Relaxed structures: Pnnm FeSe2(010) on P42/mnm ZnSb2O6(100)

5 cells of FeSe2(010) on 2 of ZnSb2O6(100), with [100] along [010]; the film is strained by +4.1% and −2.2% in the plane and +0.1% along its normal. The learned potential PET-MAD placed the film on the substrate, for up to three pairs of terminations. DFT then relaxed up to 6 Å on each side of the interface, with the rest of the substrate held and the rest of the film rigid, and the same atoms of each slab alone.

The interface (40 Fe, 96 O, 32 Sb, 80 Se and 16 Zn atoms), relaxed in r2SCAN+rVV10:
264
Lattice="4.6675 0 0 0 18.598 0 0 0 56" pbc="T T F"
O 2.943 2.947 7.377
O 2.948 6.352 7.378
O 2.943 12.246 7.377
O 2.948 15.651 7.378
O 3.112 0 7.539
O 3.112 9.299 7.539
Zn 2.572 4.65 8.216
Zn 2.572 13.949 8.216
Sb 2.387 1.566 8.526
Sb 2.388 7.731 8.525
Sb 2.387 10.865 8.526
Sb 2.388 17.03 8.525
O 1.287 0 9.241
O 1.287 9.299 9.241
O 1.242 3.003 9.319
O 1.242 6.295 9.318
O 1.242 12.302 9.319
O 1.242 15.594 9.318
O 3.711 4.65 9.944
O 3.711 13.949 9.944
O 3.666 1.577 9.99
O 3.665 7.724 9.991
O 3.666 10.876 9.99
O 3.665 17.023 9.991
Sb 4.65 3.098 10.825
Sb 4.65 6.203 10.824
Sb 4.65 12.397 10.825
Sb 4.65 15.502 10.824
Zn 0.031 0.002 10.878
Zn 0.031 9.3 10.878
O 0.945 1.612 11.747
O 0.886 4.651 11.696
O 0.945 7.689 11.746
O 0.945 10.911 11.747
O 0.886 13.95 11.696
O 0.945 16.988 11.746
O 3.228 0.001 12.302
O 3.271 3.051 12.258
O 3.272 6.248 12.26
O 3.228 9.3 12.302
O 3.271 12.35 12.258
O 3.272 15.547 12.26
Sb 2.334 1.559 13.177
Zn 2.334 4.65 13.177
Sb 2.334 7.74 13.177
Sb 2.334 10.858 13.177
Zn 2.334 13.948 13.177
Sb 2.334 17.039 13.177
O 1.449 0 14.061
O 1.404 3.04 14.107
O 1.404 6.259 14.107
O 1.449 9.299 14.061
O 1.404 12.339 14.107
O 1.404 15.558 14.107
O 3.737 1.609 14.58
O 3.783 4.65 14.626
O 3.737 7.689 14.58
O 3.737 10.909 14.58
O 3.783 13.948 14.626
O 3.737 16.988 14.58
Zn 0 0 15.51
Sb 0 3.091 15.51
Sb 0 6.208 15.51
Zn 0 9.299 15.51
Sb 0 12.39 15.51
Sb 0 15.507 15.51
O 0.93 1.609 16.44
O 0.885 4.65 16.395
O 0.93 7.689 16.44
O 0.93 10.909 16.44
O 0.885 13.948 16.395
O 0.93 16.988 16.44
O 3.264 3.04 16.914
O 3.264 6.259 16.914
O 3.264 12.339 16.914
O 3.264 15.558 16.914
O 3.218 0 16.959
O 3.218 9.299 16.959
Sb 2.334 1.559 17.844
Zn 2.334 4.65 17.844
Sb 2.334 7.74 17.844
Sb 2.334 10.858 17.844
Zn 2.334 13.948 17.844
Sb 2.334 17.039 17.844
O 1.449 0 18.729
O 1.449 9.299 18.729
O 1.404 3.04 18.774
O 1.404 6.259 18.774
O 1.404 12.339 18.774
O 1.404 15.558 18.774
O 3.737 1.609 19.248
O 3.737 7.689 19.248
O 3.737 10.909 19.248
O 3.737 16.988 19.248
O 3.783 4.65 19.293
O 3.783 13.948 19.293
Zn 0 0 20.178
Sb 0 3.091 20.178
Sb 0 6.208 20.178
Zn 0 9.299 20.178
Sb 0 12.39 20.178
Sb 0 15.507 20.178
O 0.885 13.947 21.044
O 0.925 1.625 21.139
O 0.883 4.653 21.081
O 0.926 7.676 21.137
O 0.949 10.881 21.051
O 0.94 17.007 21.07
O 3.267 3.047 21.63
O 3.267 6.251 21.63
O 3.229 9.248 21.623
O 3.298 12.315 21.569
O 3.277 15.589 21.586
O 3.211 0.023 21.663
Sb 2.356 10.811 22.431
Zn 2.315 13.982 22.419
Sb 2.306 17.064 22.51
Sb 2.317 1.571 22.57
Zn 2.362 4.649 22.582
Sb 2.314 7.722 22.56
O 1.411 12.308 23.25
O 1.323 15.588 23.345
O 1.428 9.335 23.394
O 1.397 18.593 23.422
O 1.386 3.052 23.538
O 1.388 6.273 23.547
O 3.713 13.918 23.827
O 3.685 10.916 23.925
O 3.664 1.589 24.022
O 3.672 7.75 23.997
O 3.642 16.985 23.991
O 3.769 4.677 24.132
Sb 0.077 12.442 24.608
Sb 4.636 15.461 24.801
Zn 0.004 9.415 24.926
Sb 0.005 3.04 24.961
Sb 0.006 6.313 24.968
Zn 0.036 18.508 24.97
O 1.041 13.926 25.402
O 0.787 1.478 25.921
O 0.786 7.912 25.897
O 0.74 11.275 25.933
O 0.836 16.717 25.943
O 0.835 4.699 25.95
Se 3.034 14.387 26.882
Se 2.931 10.084 26.975
Se 2.967 18.017 26.997
Se 2.975 2.974 27.088
Se 2.969 6.505 27.083
Fe 1.548 11.903 27.676
Fe 1.641 16.156 27.724
Fe 1.623 1.184 27.77
Fe 1.645 4.745 27.787
Fe 1.604 8.315 27.762
Se 0.272 14.13 28.368
Se 0.228 10.165 28.482
Se 0.243 17.94 28.491
Se 0.281 2.956 28.557
Se 0.276 6.54 28.553
Se 2.577 12.179 29.767
Se 2.592 15.983 29.822
Se 2.584 1.078 29.879
Se 2.587 4.762 29.906
Se 2.575 8.453 29.869
Fe 3.912 2.927 30.635
Fe 3.908 6.608 30.632
Fe 3.902 10.319 30.596
Fe 3.902 14.089 30.55
Fe 3.908 17.829 30.617
Se 0.568 12.213 31.306
Se 0.569 15.946 31.329
Se 0.565 1.067 31.375
Se 0.562 4.769 31.391
Se 0.559 8.478 31.37
Se 2.899 2.913 32.719
Se 2.899 6.633 32.719
Se 2.899 10.352 32.719
Se 2.899 14.072 32.719
Se 2.899 17.791 32.719
Fe 1.571 1.058 33.472
Fe 1.571 4.777 33.472
Fe 1.571 8.497 33.472
Fe 1.571 12.216 33.472
Fe 1.571 15.936 33.472
Se 0.24 2.925 34.224
Se 0.24 6.645 34.224
Se 0.24 10.364 34.224
Se 0.24 14.084 34.224
Se 0.24 17.804 34.224
Se 2.575 1.065 35.593
Se 2.575 4.785 35.593
Se 2.575 8.504 35.593
Se 2.575 12.224 35.593
Se 2.575 15.944 35.593
Fe 3.905 2.92 36.348
Fe 3.905 6.639 36.348
Fe 3.905 10.359 36.348
Fe 3.905 14.079 36.348
Fe 3.905 17.798 36.348
Se 0.565 1.056 37.099
Se 0.565 4.775 37.099
Se 0.565 8.495 37.099
Se 0.565 12.214 37.099
Se 0.565 15.934 37.099
Se 2.899 2.913 38.469
Se 2.899 6.633 38.469
Se 2.899 10.352 38.469
Se 2.899 14.072 38.469
Se 2.899 17.791 38.469
Fe 1.571 1.058 39.222
Fe 1.571 4.777 39.222
Fe 1.571 8.497 39.222
Fe 1.571 12.216 39.222
Fe 1.571 15.936 39.222
Se 0.24 2.925 39.974
Se 0.24 6.645 39.974
Se 0.24 10.364 39.974
Se 0.24 14.084 39.974
Se 0.24 17.804 39.974
Se 2.575 1.065 41.343
Se 2.575 4.785 41.343
Se 2.575 8.504 41.343
Se 2.575 12.224 41.343
Se 2.575 15.944 41.343
Fe 3.905 2.92 42.098
Fe 3.905 6.639 42.098
Fe 3.905 10.359 42.098
Fe 3.905 14.079 42.098
Fe 3.905 17.798 42.098
Se 0.565 1.056 42.849
Se 0.565 4.775 42.849
Se 0.565 8.495 42.849
Se 0.565 12.214 42.849
Se 0.565 15.934 42.849
Se 2.895 2.917 44.212
Se 2.895 6.636 44.212
Se 2.895 10.356 44.212
Se 2.895 14.076 44.212
Se 2.895 17.795 44.212
Fe 1.571 1.056 44.962
Fe 1.571 4.776 44.962
Fe 1.571 8.496 44.962
Fe 1.571 12.215 44.962
Fe 1.571 15.935 44.962
Se 0.261 2.918 45.716
Se 0.261 6.638 45.716
Se 0.261 10.357 45.716
Se 0.261 14.077 45.716
Se 0.261 17.797 45.716
Se 2.59 1.058 47.139
Se 2.59 4.778 47.139
Se 2.59 8.498 47.139
Se 2.59 12.217 47.139
Se 2.59 15.937 47.139
Fe 3.998 2.917 47.732
Fe 3.998 6.637 47.732
Fe 3.998 10.356 47.732
Fe 3.998 14.076 47.732
Fe 3.998 17.796 47.732
Se 0.573 1.059 48.603
Se 0.573 4.779 48.603
Se 0.573 8.499 48.603
Se 0.573 12.218 48.603
Se 0.573 15.938 48.603

The strained slab of Pnnm FeSe2(010) alone (40 Fe and 80 Se atoms), relaxed in r2SCAN+rVV10:
120
Lattice="4.6675 0 0 0 18.598 0 0 0 35.84" pbc="T T F"
Se 2.868 2.926 7.104
Se 2.868 6.645 7.104
Se 2.868 10.365 7.104
Se 2.868 14.085 7.104
Se 2.868 17.804 7.104
Fe 1.62 1.066 7.966
Fe 1.62 4.786 7.966
Fe 1.62 8.505 7.966
Fe 1.62 12.225 7.966
Fe 1.62 15.944 7.966
Se 0.238 2.926 8.58
Se 0.238 6.646 8.58
Se 0.237 10.365 8.58
Se 0.237 14.085 8.58
Se 0.237 17.804 8.58
Se 2.572 1.066 9.996
Se 2.572 4.786 9.996
Se 2.572 8.505 9.996
Se 2.572 12.225 9.996
Se 2.572 15.945 9.996
Fe 3.879 2.926 10.731
Fe 3.879 6.646 10.731
Fe 3.879 10.365 10.731
Fe 3.879 14.085 10.731
Fe 3.879 17.804 10.731
Se 0.539 1.067 11.49
Se 0.539 4.786 11.49
Se 0.539 8.506 11.49
Se 0.539 12.226 11.49
Se 0.539 15.945 11.49
Se 2.876 2.924 12.853
Se 2.876 6.644 12.853
Se 2.876 10.364 12.853
Se 2.876 14.083 12.853
Se 2.876 17.803 12.853
Fe 1.549 1.069 13.606
Fe 1.549 4.789 13.606
Fe 1.549 8.508 13.606
Fe 1.549 12.228 13.606
Fe 1.549 15.947 13.606
Se 0.218 2.937 14.358
Se 0.218 6.656 14.358
Se 0.218 10.376 14.358
Se 0.218 14.095 14.358
Se 0.218 17.815 14.358
Se 2.553 1.077 15.727
Se 2.553 4.796 15.727
Se 2.553 8.516 15.727
Se 2.553 12.235 15.727
Se 2.553 15.955 15.727
Fe 3.882 2.931 16.482
Fe 3.882 6.651 16.482
Fe 3.882 10.37 16.482
Fe 3.882 14.09 16.482
Fe 3.882 17.81 16.482
Se 0.542 1.067 17.233
Se 0.542 4.786 17.233
Se 0.542 8.506 17.233
Se 0.542 12.226 17.233
Se 0.542 15.945 17.233
Se 2.876 2.924 18.603
Se 2.876 6.644 18.603
Se 2.876 10.364 18.603
Se 2.876 14.083 18.603
Se 2.876 17.803 18.603
Fe 1.549 1.069 19.356
Fe 1.549 4.789 19.356
Fe 1.549 8.508 19.356
Fe 1.549 12.228 19.356
Fe 1.549 15.947 19.356
Se 0.218 2.937 20.108
Se 0.218 6.656 20.108
Se 0.218 10.376 20.108
Se 0.218 14.095 20.108
Se 0.218 17.815 20.108
Se 2.553 1.077 21.477
Se 2.553 4.796 21.477
Se 2.553 8.516 21.477
Se 2.553 12.235 21.477
Se 2.553 15.955 21.477
Fe 3.882 2.931 22.232
Fe 3.882 6.651 22.232
Fe 3.882 10.37 22.232
Fe 3.882 14.09 22.232
Fe 3.882 17.81 22.232
Se 0.542 1.067 22.983
Se 0.542 4.786 22.983
Se 0.542 8.506 22.983
Se 0.542 12.226 22.983
Se 0.542 15.945 22.983
Se 2.873 2.928 24.346
Se 2.873 6.648 24.346
Se 2.873 10.367 24.346
Se 2.873 14.087 24.346
Se 2.873 17.807 24.346
Fe 1.548 1.068 25.096
Fe 1.548 4.787 25.096
Fe 1.548 8.507 25.096
Fe 1.548 12.227 25.096
Fe 1.548 15.946 25.096
Se 0.238 2.929 25.849
Se 0.238 6.649 25.849
Se 0.238 10.369 25.849
Se 0.238 14.088 25.849
Se 0.238 17.808 25.849
Se 2.568 1.07 27.273
Se 2.568 4.789 27.273
Se 2.568 8.509 27.273
Se 2.568 12.229 27.273
Se 2.568 15.948 27.273
Fe 3.975 2.929 27.865
Fe 3.975 6.648 27.865
Fe 3.975 10.368 27.865
Fe 3.975 14.087 27.865
Fe 3.975 17.807 27.865
Se 0.55 1.071 28.736
Se 0.55 4.79 28.736
Se 0.55 8.51 28.736
Se 0.55 12.23 28.736
Se 0.55 15.949 28.736
